Relaxed point defects in FeTe2 (Pnnm)

Each is one defect in a periodic cell, named by the atoms that it adds and removes. Nearby atoms may have rearranged, and its site needn't be the most stable one. Unless it was free, the lattice is the bulk crystal's, which may come from another functional.

Ni in place of one Fe atom (Fe15NiTe32, atomic moments summing to 2 μB), relaxed in r2SCAN:
48
Lattice="-10.4911 0 0 -5.2455 -6.2451 7.7605 -5.2455 6.2451 7.7605" pbc="T T T"
Te -3.8 -0.868 1.938
Te -6.691 0.863 1.941
Te -9.003 -0.879 1.994
Te -1.488 0.873 1.996
Te -11.664 -2.268 3.87
Te -6.419 -2.263 3.88
Fe -10.489 -0.003 3.897
Fe -5.244 -0.003 3.878
Te -9.319 2.264 3.871
Te -4.073 2.258 3.882
Fe -13.102 -3.111 5.817
Fe -7.876 -3.12 5.812
Te -14.282 -0.858 5.816
Te -9.045 -0.863 5.822
Te -11.939 0.855 5.82
Te -6.702 0.85 5.815
Fe -13.104 3.112 5.812
Fe -7.88 3.104 5.816
Te -9.317 -3.985 7.757
Te -14.52 -3.936 7.758
Te -11.656 -2.261 7.758
Te -6.415 -2.278 7.759
Fe -10.493 -0.004 7.758
Fe -5.247 -0.004 7.758
Te -14.567 2.269 7.758
Te -9.326 2.252 7.758
Te -6.463 3.928 7.758
Te -11.666 3.976 7.759
Fe -10.494 6.241 7.758
Ni -5.247 6.242 7.759
Fe -13.103 -3.11 9.699
Fe -7.878 -3.12 9.705
Te -14.281 -0.857 9.699
Te -9.043 -0.862 9.693
Te -11.937 0.856 9.697
Te -6.701 0.851 9.702
Fe -13.106 3.112 9.705
Fe -7.88 3.104 9.699
Te -16.91 -2.263 11.634
Te -11.664 -2.268 11.644
Fe -15.735 -0.003 11.638
Fe -10.488 -0.004 11.62
Te -14.564 2.258 11.637
Te -9.319 2.264 11.646
Te -19.494 -0.881 13.524
Te -11.979 0.871 13.521
Te -14.293 -0.869 13.579
Te -17.183 0.862 13.576

Ni in place of one Fe atom (Fe15NiTe32, charge +2), loosely relaxed in r2SCAN:
48
Lattice="-10.4911 0 0 -5.2455 -6.2451 7.7605 -5.2455 6.2451 7.7605" pbc="T T T"
Te -3.806 -0.868 1.932
Te -6.685 0.868 1.931
Te -9.008 -0.879 1.987
Te -1.482 0.872 1.987
Te -11.67 -2.262 3.892
Te -6.414 -2.266 3.888
Fe -10.491 -0.001 3.871
Fe -5.25 -0.001 3.874
Te -9.314 2.262 3.889
Te -4.074 2.259 3.881
Fe -13.125 -3.129 5.822
Fe -7.866 -3.126 5.827
Te -14.286 -0.853 5.815
Te -9.043 -0.853 5.826
Te -11.941 0.857 5.825
Te -6.701 0.858 5.817
Fe -13.13 3.126 5.83
Fe -7.87 3.132 5.827
Ni -15.729 -6.237 7.757
Te -9.327 -3.975 7.767
Te -14.554 -3.93 7.766
Te -11.665 -2.261 7.758
Te -6.428 -2.251 7.754
Fe -10.492 0 7.766
Fe -5.247 0.001 7.764
Te -14.559 2.254 7.766
Te -9.322 2.26 7.766
Te -6.431 3.949 7.755
Te -11.657 3.977 7.76
Fe -13.114 -3.131 9.702
Fe -7.847 -3.131 9.695
Te -14.285 -0.86 9.709
Te -9.041 -0.867 9.701
Te -11.944 0.857 9.703
Te -6.702 0.852 9.712
Fe -13.124 3.129 9.696
Fe -7.858 3.134 9.695
Te -16.904 -2.264 11.643
Te -11.665 -2.269 11.639
Te -14.572 2.262 11.634
Te -9.313 2.263 11.625
Fe -15.737 -0.002 11.653
Fe -10.492 -0.002 11.652
Te -19.499 -0.877 13.535
Te -11.968 0.889 13.534
Te -14.29 -0.861 13.59
Te -17.18 0.873 13.589
Fe -15.737 0 15.519

Ni in place of one Fe atom (Fe15NiTe32, charge -2, atomic moments summing to 1.9 μB), relaxed in r2SCAN:
48
Lattice="-10.4911 0 0 -5.2455 -6.2451 7.7605 -5.2455 6.2451 7.7605" pbc="T T T"
Te -3.805 -0.866 1.937
Te -6.685 0.86 1.942
Te -9.012 -0.886 1.993
Te -1.477 0.879 1.997
Te -11.671 -2.26 3.88
Te -6.423 -2.257 3.88
Fe -10.488 -0.003 3.901
Fe -5.243 -0.003 3.882
Te -9.312 2.258 3.883
Te -4.069 2.254 3.883
Fe -13.104 -3.113 5.818
Fe -7.877 -3.116 5.809
Te -14.291 -0.865 5.819
Te -9.055 -0.872 5.823
Te -11.929 0.863 5.819
Te -6.694 0.857 5.815
Fe -13.104 3.108 5.811
Fe -7.878 3.106 5.819
Te -14.52 -3.95 7.745
Te -6.46 3.945 7.746
Te -9.309 -3.993 7.756
Te -11.664 -2.258 7.753
Te -6.418 -2.273 7.751
Fe -10.494 -0.004 7.76
Fe -5.249 -0.003 7.755
Te -9.318 2.248 7.753
Te -14.564 2.263 7.752
Te -11.673 3.983 7.757
Fe -10.494 6.241 7.755
Ni -5.247 6.243 7.76
Fe -13.112 -3.115 9.697
Fe -7.869 -3.114 9.709
Te -14.289 -0.864 9.695
Te -9.047 -0.866 9.695
Te -11.935 0.859 9.699
Te -6.694 0.856 9.7
Fe -13.113 3.106 9.709
Fe -7.87 3.109 9.695
Te -16.91 -2.257 11.647
Te -11.673 -2.261 11.647
Fe -15.734 -0.003 11.635
Fe -10.489 -0.003 11.614
Te -14.565 2.255 11.647
Te -9.31 2.258 11.647
Te -19.512 -0.89 13.531
Te -11.964 0.88 13.527
Te -14.306 -0.876 13.575
Te -17.17 0.868 13.571

Ni in place of one Fe atom (Fe15NiTe32, charge +1, atomic moments summing to 2.9 μB), relaxed in r2SCAN:
48
Lattice="-10.4911 0 0 -5.2455 -6.2451 7.7605 -5.2455 6.2451 7.7605" pbc="T T T"
Te -3.805 -0.873 1.937
Te -6.687 0.861 1.94
Te -8.991 -0.892 1.997
Te -1.504 0.881 1.999
Te -11.666 -2.26 3.869
Te -6.411 -2.258 3.883
Fe -10.49 -0.002 3.891
Fe -5.243 -0.002 3.878
Te -9.318 2.259 3.87
Te -4.082 2.257 3.884
Fe -13.103 -3.113 5.818
Fe -7.881 -3.119 5.808
Te -14.285 -0.861 5.815
Te -9.038 -0.868 5.82
Te -11.947 0.859 5.819
Te -6.699 0.851 5.814
Fe -13.102 3.11 5.809
Fe -7.879 3.104 5.819
Te -9.326 -3.985 7.759
Te -14.523 -3.942 7.759
Te -11.658 -2.253 7.757
Te -6.41 -2.271 7.757
Fe -10.492 -0.003 7.759
Fe -5.246 -0.003 7.758
Te -9.325 2.247 7.759
Te -14.572 2.266 7.76
Te -6.459 3.938 7.757
Te -11.657 3.98 7.758
Fe -10.492 6.242 7.758
Ni -5.246 6.243 7.759
Fe -13.101 -3.113 9.698
Fe -7.879 -3.118 9.708
Te -14.284 -0.862 9.7
Te -9.037 -0.869 9.696
Te -6.698 0.85 9.702
Te -11.945 0.858 9.699
Fe -13.1 3.11 9.709
Fe -7.877 3.104 9.697
Te -16.902 -2.258 11.634
Te -11.665 -2.26 11.647
Fe -15.734 -0.002 11.638
Fe -10.489 -0.003 11.627
Te -14.573 2.256 11.634
Te -9.318 2.259 11.646
Te -19.481 -0.891 13.52
Te -11.994 0.881 13.518
Te -14.297 -0.873 13.577
Te -17.179 0.862 13.577
